Relaxed structures from a DFT study of one Sc atom on free-standing monolayer 1H-WSe2 with one Se vacancy in the upper face

They can include metastable forms and reference structures, such as a clean host or a free molecule. Learned potentials proposed many of the starting structures, and made any amorphous part.

A slab (ScSe53W27, net moment 1 μB), relaxed in r2SCAN+rVV10:
81
Lattice="14.8463 8.5715 0 -14.8463 8.5715 0 0 0 17" pbc="T T F"
Se 14.84 8.569 6.598
Se -1.653 2.922 6.696
Se 1.651 2.857 6.746
Se -11.544 8.573 6.743
Se 11.517 8.556 6.719
Se -1.673 14.272 6.725
Se 1.701 14.251 6.698
Se -4.95 2.86 6.79
Se 4.946 2.856 6.813
Se -9.868 5.705 6.783
Se -6.588 5.719 6.81
Se -3.303 5.728 6.802
Se 0.007 5.744 6.785
Se 3.303 5.706 6.814
Se 6.594 5.711 6.823
Se 9.885 5.706 6.796
Se -8.251 8.579 6.813
Se -4.95 8.581 6.824
Se -1.652 8.585 6.81
Se 1.657 8.578 6.812
Se 4.954 8.565 6.824
Se 8.252 8.573 6.811
Se -6.603 11.427 6.823
Se -3.294 11.433 6.813
Se 0.001 11.427 6.794
Se 3.308 11.419 6.803
Se 6.608 11.419 6.808
W -1.606 0.974 8.286
W 0.047 15.274 8.293
W -3.284 3.796 8.441
W -0.012 3.801 8.403
W 11.567 6.68 8.409
W -13.294 9.461 8.354
W 9.93 9.53 8.448
W 1.646 12.402 8.443
W 3.288 15.232 8.402
W -6.59 3.809 8.471
W 3.278 3.785 8.463
W 6.592 3.806 8.487
W -8.247 6.669 8.469
W -4.944 6.669 8.481
W -1.645 6.672 8.464
W 1.652 6.666 8.471
W 4.946 6.659 8.489
W 8.256 6.669 8.476
W -9.928 9.518 8.462
W -6.606 9.525 8.489
W -3.295 9.535 8.485
W 0.004 9.532 8.474
W 3.303 9.527 8.482
W 6.608 9.522 8.483
W -4.943 12.388 8.477
W -1.628 12.408 8.451
W 4.955 12.382 8.463
Se -1.593 2.783 10.069
Se 1.57 2.761 10.079
Se 4.923 2.841 10.137
Se -4.925 2.854 10.12
Se -9.921 5.728 10.107
Se -6.598 5.714 10.139
Se -3.283 5.693 10.126
Se 0 5.686 10.109
Se 3.282 5.686 10.14
Se 9.936 5.737 10.117
Se -11.664 8.548 10.079
Se -8.279 8.57 10.139
Se -4.947 8.575 10.149
Se -1.642 8.572 10.141
Se 1.65 8.572 10.141
Se 4.953 8.572 10.149
Se 8.285 8.579 10.133
Se 11.665 8.581 10.079
Se 6.603 11.435 10.139
Se -3.274 11.459 10.136
Se 0.01 11.452 10.123
Se 3.29 11.454 10.127
Se -1.581 14.39 10.081
Se 1.618 14.373 10.071
Se 6.605 5.714 10.15
Se -6.595 11.434 10.15
Sc 14.578 8.437 10.402

A slab (ScSe53W27, net moment 1 μB), relaxed in r2SCAN+rVV10:
81
Lattice="14.8463 8.5715 0 -14.8463 8.5715 0 0 0 17" pbc="T T F"
Se -0.001 0.029 6.599
Se -1.652 2.908 6.723
Se 1.65 2.911 6.721
Se -11.49 8.564 6.697
Se 11.489 8.565 6.698
Se -1.651 14.305 6.744
Se 1.648 14.306 6.746
Se -4.952 2.879 6.793
Se 4.95 2.879 6.792
Se -9.876 5.716 6.785
Se -6.586 5.732 6.811
Se -3.299 5.73 6.813
Se 3.297 5.731 6.812
Se 6.584 5.732 6.81
Se 9.874 5.716 6.784
Se -0.001 5.751 6.796
Se -8.235 8.59 6.803
Se -4.941 8.591 6.824
Se -1.65 8.598 6.823
Se 1.647 8.599 6.823
Se 4.939 8.592 6.824
Se 8.233 8.591 6.803
Se -6.601 11.44 6.812
Se 6.598 11.44 6.812
Se -3.292 11.45 6.814
Se -0.001 11.454 6.813
Se 3.289 11.451 6.814
W -13.202 9.494 8.288
W 13.201 9.49 8.29
W 0 3.808 8.409
W 3.287 3.8 8.449
W -11.549 6.703 8.403
W 11.546 6.702 8.403
W -9.918 9.539 8.442
W 9.916 9.538 8.442
W -0.004 15.374 8.354
W -6.595 3.824 8.473
W -3.288 3.8 8.451
W 6.593 3.824 8.472
W -8.247 6.683 8.465
W -4.943 6.68 8.485
W -1.648 6.68 8.477
W 1.646 6.681 8.477
W 4.941 6.681 8.485
W 8.244 6.683 8.464
W -6.6 9.541 8.482
W 6.598 9.541 8.482
W -3.295 9.552 8.49
W -0.001 9.553 8.488
W 3.293 9.552 8.49
W -4.949 12.401 8.47
W -1.641 12.433 8.462
W 1.638 12.433 8.463
W 4.946 12.401 8.471
Se -1.597 2.768 10.081
Se 1.596 2.771 10.08
Se -4.935 2.859 10.123
Se 4.933 2.859 10.122
Se -6.602 5.73 10.141
Se -3.287 5.699 10.135
Se -0.001 5.691 10.117
Se 3.285 5.7 10.134
Se 6.6 5.73 10.14
Se -9.923 5.751 10.109
Se 9.92 5.75 10.108
Se -11.641 8.58 10.07
Se -8.276 8.59 10.127
Se 8.273 8.589 10.127
Se 11.638 8.579 10.07
Se -6.6 11.451 10.141
Se -3.285 11.479 10.14
Se -0.001 11.481 10.137
Se 3.283 11.479 10.14
Se 6.597 11.451 10.141
Se -1.611 14.422 10.079
Se 1.607 14.423 10.079
Se -4.948 8.59 10.15
Se -1.647 8.588 10.151
Se 1.645 8.588 10.151
Se 4.945 8.59 10.15
Sc 0.005 0.325 10.401

A slab (ScSe53W27, net moment 1 μB), relaxed in r2SCAN+rVV10:
81
Lattice="14.8463 8.5715 0 -14.8463 8.5715 0 0 0 17" pbc="T T F"
Sc 0 15.097 5.961
Se -0.002 0.155 7.342
Se -1.686 2.842 7.638
Se 1.684 2.845 7.635
Se -9.847 5.7 7.642
Se 9.845 5.701 7.643
Se -11.463 8.59 7.556
Se 11.463 8.591 7.56
Se -1.697 14.274 7.623
Se 1.695 14.274 7.624
Se -4.97 2.871 7.674
Se 4.968 2.872 7.672
Se -6.577 5.715 7.698
Se -3.295 5.713 7.692
Se -0.001 5.7 7.676
Se 3.294 5.714 7.691
Se 6.576 5.716 7.697
Se -8.212 8.576 7.682
Se -4.934 8.567 7.71
Se -1.648 8.561 7.711
Se 1.646 8.562 7.711
Se 4.932 8.568 7.71
Se 8.211 8.576 7.684
Se -6.594 11.424 7.696
Se -3.299 11.416 7.69
Se -0.001 11.417 7.671
Se 3.297 11.416 7.69
Se 6.592 11.424 7.697
W 13.191 9.348 9.168
W -13.193 9.351 9.162
W -0.009 15.56 9.221
W -3.308 3.789 9.331
W -0.001 3.753 9.292
W 3.307 3.789 9.328
W -11.494 6.722 9.262
W -8.241 6.666 9.343
W 8.239 6.667 9.344
W 11.493 6.721 9.264
W -9.898 9.525 9.315
W 9.896 9.524 9.317
W -4.94 12.396 9.345
W -1.627 12.393 9.323
W 1.624 12.393 9.323
W 4.937 12.396 9.345
W -1.642 6.641 9.362
W 1.64 6.641 9.361
W -4.932 6.66 9.373
W 4.93 6.66 9.372
W -6.587 9.523 9.366
W -3.292 9.53 9.373
W -0.001 9.534 9.363
W 3.29 9.53 9.373
W 6.585 9.524 9.367
W -8.246 12.379 9.357
W 8.245 12.379 9.358
Se -1.612 2.676 10.896
Se 1.611 2.675 10.894
Se -1.589 14.464 10.886
Se 1.584 14.467 10.881
Se 0 5.631 11.002
Se -9.924 5.745 10.99
Se -6.6 5.714 11.024
Se -3.278 5.671 11.028
Se 3.277 5.67 11.027
Se 6.598 5.714 11.024
Se 9.921 5.744 10.99
Se -11.623 8.565 10.956
Se -8.268 8.574 11.009
Se -4.939 8.571 11.039
Se -1.64 8.56 11.029
Se 1.638 8.56 11.029
Se 4.936 8.57 11.039
Se 8.265 8.574 11.01
Se 11.621 8.564 10.96
Se -9.91 11.411 11.006
Se -6.586 11.439 11.021
Se 6.583 11.44 11.022
Se 9.908 11.411 11.008
Se -3.273 11.472 11.015
Se -0.001 11.474 11.014
Se 3.27 11.473 11.015

A slab (ScSe53W27, net moment 1 μB), relaxed in r2SCAN+rVV10:
81
Lattice="14.8463 8.5715 0 -14.8463 8.5715 0 0 0 17" pbc="T T F"
Sc -12.974 7.503 6.028
Se 14.76 8.58 7.241
Se 1.591 14.057 7.422
Se -1.677 2.899 7.531
Se 1.657 2.907 7.516
Se -9.883 5.707 7.537
Se -1.681 14.222 7.483
Se 4.975 2.899 7.618
Se -6.592 5.716 7.612
Se -3.313 5.724 7.614
Se 3.311 5.717 7.63
Se 6.607 5.719 7.642
Se 9.886 5.713 7.593
Se -0.006 5.76 7.585
Se 4.965 8.549 7.637
Se -8.229 8.592 7.598
Se -4.955 8.576 7.637
Se -1.67 8.563 7.624
Se 1.655 8.554 7.621
Se 8.258 8.567 7.618
Se 11.569 8.61 7.57
Se -11.513 8.728 7.563
Se -0.029 11.346 7.581
Se -6.6 11.436 7.639
Se -3.318 11.409 7.607
Se 3.321 11.36 7.58
Se 6.61 11.41 7.608
Se 9.893 11.429 7.606
W 0.027 15.272 8.997
W -1.443 0.993 9.128
W 1.376 1.024 9.113
W 3.207 15.214 9.108
W -0.001 3.826 9.201
W -8.268 6.681 9.245
W 1.639 12.32 9.216
W -1.639 12.379 9.226
W 4.934 12.382 9.234
W -3.248 15.234 9.191
W -6.6 3.809 9.274
W -3.293 3.803 9.257
W 3.279 3.788 9.264
W 6.6 3.82 9.307
W -4.954 6.665 9.292
W -1.658 6.662 9.281
W 1.645 6.658 9.284
W 4.955 6.657 9.309
W 8.27 6.674 9.291
W -6.609 9.523 9.298
W -3.303 9.529 9.297
W -0.006 9.498 9.283
W 3.305 9.508 9.287
W 6.614 9.518 9.292
W 9.921 9.528 9.258
W -9.872 9.561 9.262
W -4.936 12.393 9.282
Se -11.747 8.578 10.746
Se 11.735 8.593 10.82
Se 4.847 14.332 10.84
Se -1.526 14.396 10.804
Se 1.567 14.354 10.776
Se -4.931 2.846 10.933
Se -1.579 2.786 10.878
Se 1.552 2.771 10.891
Se -6.633 5.717 10.934
Se -3.298 5.689 10.947
Se -0.008 5.683 10.927
Se -8.289 8.56 10.947
Se -0.003 11.436 10.916
Se 3.287 11.45 10.919
Se 6.578 11.449 10.93
Se -3.268 11.465 10.94
Se -4.873 14.323 10.919
Se 4.921 2.849 10.955
Se 3.282 5.68 10.951
Se 6.622 5.722 10.972
Se -4.955 8.571 10.963
Se -1.655 8.561 10.958
Se 1.65 8.56 10.956
Se 4.958 8.572 10.964
Se 8.296 8.58 10.954
Se -6.584 11.438 10.962

A slab (ScSe53W27, net moment 1 μB), relaxed in r2SCAN+rVV10:
81
Lattice="14.8463 8.5715 0 -14.8463 8.5715 0 0 0 17" pbc="T T F"
Sc 0.008 2.149 6.026
Se -0.036 17.06 7.247
Se -1.877 2.923 7.424
Se 0 5.731 7.541
Se -11.503 8.552 7.521
Se 11.478 8.576 7.487
Se 1.673 14.238 7.533
Se 1.797 2.805 7.568
Se -6.611 5.728 7.625
Se 3.325 5.719 7.601
Se 6.603 5.709 7.642
Se -3.348 5.767 7.584
Se -8.241 8.579 7.632
Se -4.96 8.596 7.64
Se -1.66 8.59 7.611
Se 1.654 8.575 7.615
Se 4.949 8.564 7.64
Se 8.222 8.565 7.609
Se -9.851 11.429 7.622
Se -6.591 11.433 7.645
Se -3.298 11.437 7.62
Se -0.001 11.422 7.609
Se 3.301 11.41 7.617
Se 6.581 11.416 7.627
Se 9.812 11.445 7.585
Se -4.956 14.276 7.596
Se -1.606 14.282 7.572
Se 4.984 14.258 7.589
W -1.603 0.962 9.001
W -0.07 3.743 9.112
W -13.276 9.248 9.12
W 0.138 15.392 9.13
W -3.356 3.83 9.22
W 1.652 6.641 9.249
W -1.656 6.653 9.238
W 11.57 6.711 9.193
W 9.902 9.534 9.228
W 3.311 15.228 9.205
W 3.341 3.812 9.266
W -8.258 6.667 9.287
W -4.96 6.679 9.291
W 4.942 6.657 9.301
W 8.265 6.671 9.284
W -9.927 9.515 9.268
W -6.604 9.533 9.312
W -3.297 9.539 9.296
W -0.001 9.522 9.277
W 3.295 9.519 9.295
W 6.601 9.518 9.3
W -8.239 12.377 9.31
W -4.931 12.395 9.293
W -1.634 12.398 9.261
W 1.647 12.388 9.26
W 4.94 12.375 9.285
W 8.222 12.389 9.286
Se 1.552 2.679 10.75
Se -1.632 2.751 10.781
Se -0.012 5.603 10.844
Se 11.705 8.623 10.805
Se -1.537 14.435 10.823
Se -3.288 5.692 10.923
Se 9.967 5.761 10.921
Se -11.672 8.529 10.895
Se -1.643 8.543 10.934
Se 1.635 8.539 10.937
Se 8.295 8.58 10.942
Se 0 11.449 10.936
Se 9.903 11.422 10.919
Se 4.917 14.294 10.93
Se 1.623 14.381 10.882
Se -6.609 5.72 10.959
Se 3.268 5.683 10.95
Se 6.613 5.722 10.964
Se -8.287 8.573 10.955
Se -4.944 8.579 10.967
Se 4.946 8.565 10.966
Se -9.921 11.408 10.957
Se -6.581 11.444 10.974
Se 3.278 11.441 10.951
Se 6.586 11.429 10.961
Se -3.268 11.465 10.956

A slab (ScSe53W27, net moment 1 μB), relaxed in r2SCAN+rVV10:
81
Lattice="14.8463 8.5715 0 -14.8463 8.5715 0 0 0 17" pbc="T T F"
Se 0.006 0.159 6.631
Se 1.65 3.158 6.603
Se -1.679 3.013 6.708
Se -1.955 14.068 6.749
Se 4.909 2.85 6.847
Se 9.699 5.603 6.835
Se 3.304 5.818 6.844
Se -0.028 5.867 6.814
Se -11.574 8.55 6.821
Se 5.15 14.147 6.77
Se 1.794 14.212 6.766
Se -6.552 5.648 6.902
Se -3.324 5.734 6.872
Se 6.533 5.699 6.891
Se -8.286 8.513 6.883
Se -5.018 8.525 6.884
Se 8.298 8.525 6.919
Se 11.642 8.463 6.932
Se -1.697 8.613 6.874
Se 1.65 8.645 6.874
Se 4.978 8.592 6.896
Se -3.427 11.342 6.902
Se 6.669 11.349 6.912
Se -6.693 11.357 6.894
Se 3.334 11.42 6.901
Se 9.933 11.356 6.896
Se -0.058 11.45 6.874
W 1.571 1.431 8.312
W 1.4 16.1 8.345
W -1.472 1.23 8.377
W -0.01 3.93 8.428
W -3.264 3.809 8.521
W 6.515 3.781 8.546
W 3.255 3.883 8.473
W -1.674 6.71 8.523
W 1.634 6.731 8.512
W -9.951 9.51 8.506
W -0.03 9.558 8.54
W 1.616 12.362 8.521
W 3.623 14.973 8.498
W -8.221 6.593 8.559
W -4.954 6.642 8.564
W 8.18 6.604 8.574
W 4.922 6.695 8.555
W -6.669 9.456 8.564
W -3.39 9.465 8.557
W 3.321 9.535 8.559
W 6.645 9.47 8.583
W 9.987 9.464 8.563
W -5.081 12.322 8.568
W -1.762 12.273 8.554
W 5.032 12.346 8.562
W 8.306 12.319 8.575
W -3.579 15.012 8.56
Sc -1.016 15.473 8.584
Se -11.781 8.575 10.036
Se 11.847 8.511 10.079
Se 1.601 14.344 10.124
Se 4.842 2.835 10.174
Se -1.552 2.916 10.18
Se 1.578 2.992 10.185
Se -6.56 5.66 10.236
Se -3.281 5.703 10.204
Se 3.258 5.749 10.187
Se 6.512 5.681 10.23
Se -0.015 5.779 10.162
Se -8.346 8.529 10.208
Se -5.015 8.523 10.244
Se 8.322 8.524 10.237
Se -1.679 8.585 10.207
Se 1.633 8.607 10.201
Se 4.954 8.575 10.242
Se -3.417 11.333 10.219
Se -6.715 11.359 10.23
Se -0.037 11.446 10.205
Se 3.294 11.448 10.2
Se 6.659 11.364 10.243
Se 9.984 11.368 10.221
Se 9.706 5.606 10.306
Se 5.076 14.186 10.32
Se -1.965 14.044 10.397

A slab (ScSe53W27, net moment 1 μB), relaxed in r2SCAN+rVV10:
81
Lattice="14.8463 8.5715 0 -14.8463 8.5715 0 0 0 17" pbc="T T F"
Se -2.424 13.744 6.319
Se 11.508 8.643 6.923
Se 0.172 0.267 6.963
Se 9.621 5.644 7.039
Se -1.657 2.936 7.071
Se 1.72 3.048 7.064
Se 8.194 8.566 7.146
Se -3.474 11.205 7.105
Se 0.045 11.366 7.069
Se -4.971 2.89 7.153
Se -9.814 5.698 7.217
Se -3.324 5.725 7.201
Se 6.511 5.683 7.212
Se -0.009 5.767 7.178
Se 3.308 5.763 7.216
Se -5.024 8.51 7.245
Se -1.694 8.541 7.183
Se 1.66 8.568 7.187
Se 4.948 8.571 7.21
Se -6.702 11.356 7.219
Se 3.342 11.428 7.202
Se 6.6 11.43 7.225
Se -6.598 5.712 7.253
Se -11.492 8.57 7.251
Se -8.283 8.562 7.289
Se -9.914 11.411 7.259
Se 1.709 14.341 7.341
Sc -0.75 15.1 7.287
W 11.415 6.656 8.467
W -1.727 12.306 8.546
W -1.594 0.956 8.583
W 9.923 9.505 8.736
W 1.644 1.206 8.751
W -3.28 3.788 8.816
W 0.016 3.819 8.787
W 8.19 6.655 8.821
W -0.027 9.525 8.808
W 1.642 12.311 8.841
W -5.004 12.356 8.778
W 6.564 3.804 8.91
W 3.291 3.866 8.885
W -11.387 6.582 8.946
W -8.232 6.645 8.944
W -4.946 6.636 8.919
W -1.667 6.662 8.86
W 1.64 6.685 8.867
W 4.934 6.685 8.898
W -9.938 9.524 8.941
W -6.628 9.495 8.936
W -3.352 9.46 8.873
W 3.306 9.526 8.866
W 6.607 9.513 8.866
W 4.968 12.388 8.907
W 8.264 12.361 8.883
W 0.829 15.958 9.217
Se -1.398 14.502 9.792
Se 11.677 8.474 10.247
Se -1.588 2.709 10.393
Se -3.268 11.492 10.395
Se -0.125 11.484 10.39
Se -4.863 14.316 10.361
Se 1.603 2.922 10.539
Se -3.267 5.649 10.539
Se -0.02 5.694 10.502
Se -11.773 8.568 10.528
Se -1.648 8.574 10.517
Se 1.611 8.602 10.512
Se 8.32 8.562 10.472
Se 9.952 11.35 10.477
Se 3.279 11.405 10.536
Se -6.581 11.451 10.544
Se 4.91 2.876 10.587
Se -9.815 5.67 10.649
Se -6.565 5.666 10.589
Se 6.604 5.731 10.555
Se 3.277 5.757 10.563
Se -4.955 8.548 10.592
Se -8.287 8.567 10.616
Se 4.955 8.591 10.551
Se 6.624 11.395 10.551
Se 1.781 14.175 10.681

A slab (ScSe53W27, net moment 1 μB), relaxed in r2SCAN+rVV10:
81
Lattice="14.8463 8.5715 0 -14.8463 8.5715 0 0 0 17" pbc="T T F"
Se 0.043 16.534 5.358
Sc 0.017 0.57 7.348
Se -1.597 2.748 8.313
Se 1.628 2.748 8.314
Se -4.929 2.856 8.3
Se -9.905 5.733 8.301
Se -6.587 5.726 8.302
Se -3.273 5.694 8.303
Se 0.016 5.688 8.305
Se 3.305 5.694 8.303
Se 6.618 5.726 8.302
Se -11.631 8.575 8.291
Se -8.258 8.585 8.303
Se -4.926 8.584 8.306
Se -1.63 8.581 8.306
Se 1.661 8.58 8.306
Se 4.958 8.584 8.306
Se 8.289 8.585 8.302
Se 11.663 8.575 8.29
Se -9.886 11.427 8.3
Se -6.574 11.44 8.302
Se 6.606 11.44 8.302
Se -3.254 11.473 8.306
Se 0.016 11.471 8.31
Se 3.286 11.473 8.306
Se -4.91 14.305 8.301
Se -1.555 14.418 8.304
Se 1.587 14.417 8.305
W -6.582 3.815 9.963
W -3.272 3.773 9.965
W 0.016 3.761 9.969
W 3.304 3.772 9.965
W -11.565 6.702 9.965
W -8.247 6.679 9.965
W -4.924 6.666 9.964
W -1.628 6.656 9.965
W 1.66 6.656 9.965
W 4.956 6.666 9.964
W 8.279 6.679 9.964
W 11.597 6.702 9.965
W -13.334 9.342 9.988
W 13.366 9.341 9.987
W -9.925 9.531 9.966
W -6.59 9.532 9.964
W 0.016 9.545 9.968
W 6.622 9.532 9.964
W 9.956 9.531 9.965
W -3.274 9.55 9.967
W 3.305 9.55 9.967
W -8.233 12.387 9.963
W -4.92 12.402 9.966
W 4.952 12.402 9.966
W -1.607 12.454 9.972
W 1.639 12.453 9.973
W 0.016 15.564 9.955
Se -1.589 2.75 11.615
Se 1.62 2.75 11.615
Se -4.923 2.859 11.628
Se 4.955 2.859 11.629
Se -9.903 5.734 11.629
Se -6.586 5.725 11.626
Se -3.273 5.689 11.625
Se 0.016 5.684 11.625
Se 3.304 5.689 11.625
Se 6.617 5.725 11.626
Se 9.935 5.734 11.629
Se -11.614 8.58 11.642
Se -8.255 8.586 11.626
Se -4.928 8.582 11.624
Se -1.631 8.577 11.627
Se 1.663 8.577 11.627
Se 4.96 8.582 11.624
Se 8.287 8.586 11.625
Se 11.646 8.58 11.641
Se -6.577 11.44 11.627
Se 6.609 11.44 11.627
Se -3.258 11.472 11.63
Se 0.016 11.467 11.631
Se 3.29 11.471 11.63
Se -1.553 14.421 11.622
Se 1.585 14.42 11.623

A slab (ScSe53W27, net moment 1 μB), relaxed in r2SCAN+rVV10:
81
Lattice="14.8463 8.5715 0 -14.8463 8.5715 0 0 0 17" pbc="T T F"
Se 1.651 3.212 6.634
Se -2.051 14.026 6.604
Se 0.034 0.176 6.703
Se -1.684 2.883 6.868
Se 4.924 2.877 6.9
Se -3.324 5.701 6.937
Se 6.546 5.72 6.925
Se 9.749 5.664 6.904
Se -0.05 5.83 6.892
Se 3.309 5.841 6.899
Se -8.284 8.533 6.948
Se -5.023 8.504 6.944
Se -11.558 8.563 6.877
Se -1.709 8.578 6.932
Se 1.642 8.618 6.933
Se 4.96 8.606 6.949
Se 11.559 8.562 6.9
Se -3.456 11.294 6.895
Se -6.677 11.38 6.936
Se -0.051 11.399 6.914
Se 1.762 14.238 6.883
Se 5.115 14.174 6.851
Se -6.573 5.666 6.968
Se 8.254 8.557 6.95
Se 3.313 11.422 6.956
Se 6.632 11.381 6.971
Se 9.899 11.403 6.951
W 1.654 1.513 8.356
Sc -0.546 14.735 8.378
W -1.546 0.968 8.472
W -0.009 3.89 8.504
W 3.277 3.917 8.527
W 11.413 6.619 8.529
W -1.813 12.214 8.548
W 1.426 16.249 8.456
W -3.286 3.793 8.598
W 6.537 3.812 8.589
W -8.233 6.615 8.63
W -4.953 6.627 8.63
W 8.183 6.639 8.603
W -1.69 6.686 8.594
W 1.628 6.713 8.578
W 4.937 6.708 8.606
W -9.941 9.543 8.57
W -6.657 9.478 8.616
W -3.398 9.461 8.607
W -0.04 9.527 8.592
W 3.303 9.534 8.619
W 6.619 9.496 8.633
W 9.937 9.495 8.6
W -5.031 12.331 8.587
W 1.607 12.333 8.588
W 8.27 12.34 8.638
W 4.994 12.36 8.632
W 3.623 15.033 8.594
Se -11.741 8.615 10.145
Se -1.565 2.795 10.194
Se 4.872 2.876 10.229
Se -0.03 5.748 10.23
Se 9.818 5.682 10.248
Se 3.276 5.768 10.249
Se 11.692 8.533 10.175
Se -0.077 11.422 10.239
Se 1.615 14.358 10.193
Se 1.605 3.017 10.258
Se -6.574 5.675 10.304
Se -3.284 5.679 10.283
Se 6.549 5.703 10.277
Se -5.015 8.524 10.298
Se 8.29 8.538 10.28
Se -8.331 8.563 10.269
Se -1.694 8.572 10.265
Se 1.62 8.59 10.262
Se 4.945 8.584 10.297
Se -3.419 11.342 10.272
Se -6.675 11.405 10.263
Se 3.271 11.441 10.277
Se 6.628 11.38 10.305
Se 9.943 11.383 10.281
Se -1.917 14.107 10.326
Se 5.066 14.202 10.396
